Crystal record: BaSrLa2Ag8 (Immm)

BaSrLa2Ag8 was modelled from BaLaAu4 (P6/mmm; itself a constructed crystal) by replacing 50% of the Ba by Sr in an ordered pattern, then replacing Au by Ag.

Method
The geometry is from r2SCAN (our DFT code, 500 eV cutoff) under symmetry constraints. Values from the hybrid HSE06 (our DFT code), PBEsol (our DFT code) and the machine-learned potential PET-MAD-S 1.6 follow a separate relaxation.

Computing times, on virtual CPUs of a shared AMD EPYC server
Method | k-points | One run
r2SCAN (our DFT code) | 7×7×7 | 2.5 min on 2 CPUs
PBEsol (our DFT code) | 7×7×7 | 2.3 min on 1 CPU
r2SCAN+SOC (our DFT code) | 7×7×7 | 2.7 min on 6 CPUs
HSE06 (our DFT code) | 7×7×7 | 82 s on 16 CPUs
PET-MAD-S 1.6 | n/a | under 1 s on 1 CPU
One run is the wall time to compute the 12-atom cell from scratch, at fixed geometry with those k-points, plus any analysis of its bands, orbitals and charges, which differs between methods.

HSE06 tends to make a metal's bands too wide and its moments too large, so a GGA is often nearer to measurement. The density of states is a broadened average over interpolated bands, and can be 20% or more from the value at the Fermi level itself.

Structure
The crystal is orthorhombic (Immm). Its primitive cell in POSCAR format:
BaSrLa2Ag8
1.0
-4.7736 0 0
0 8.3679 0
2.3868 -4.184 -8.0283
Sr Ba La Ag
1 1 2 8
Direct
0 0 0
0.5 0.5 0
0.7519 0.7519 0.5038
0.2481 0.2481 0.4962
0.8578 0.1909 0.7156
0.3623 0.6976 0.7247
0.1422 0.8091 0.2844
0.6377 0.3024 0.2753
0.3623 0.0271 0.7247
0.8578 0.5248 0.7156
0.6377 0.9729 0.2753
0.1422 0.4752 0.2844

Properties
Property | r2SCAN | HSE06 | PBEsol | PET-MAD-S 1.6
Formation energy (eV/atom) | −0.283 | −0.273 | −0.252 | −0.306
Volume per atom (Å³) | 26.72 | 27.51 | 25.49 | 26.54
Bulk modulus (GPa) | n/a | n/a | 47 | 50
Density of states within 0.4 eV of E_F (states/eV per atom) | 0.61 | 0.55 | 0.63 | n/a
Shear modulus (GPa) | n/a | n/a | 16 | 18
Debye temperature from elasticity (K) | n/a | n/a | 168 | 176
Highest phonon at Γ (cm⁻¹) | 148 | n/a | 154 | 153

It has no band gap in r2SCAN. It has none in HSE06 either. MS-B86bl in the program VASP has no result, as it failed a test of convergence.

Stability
At 0 K, r2SCAN finds no imaginary vibration at the zone centre.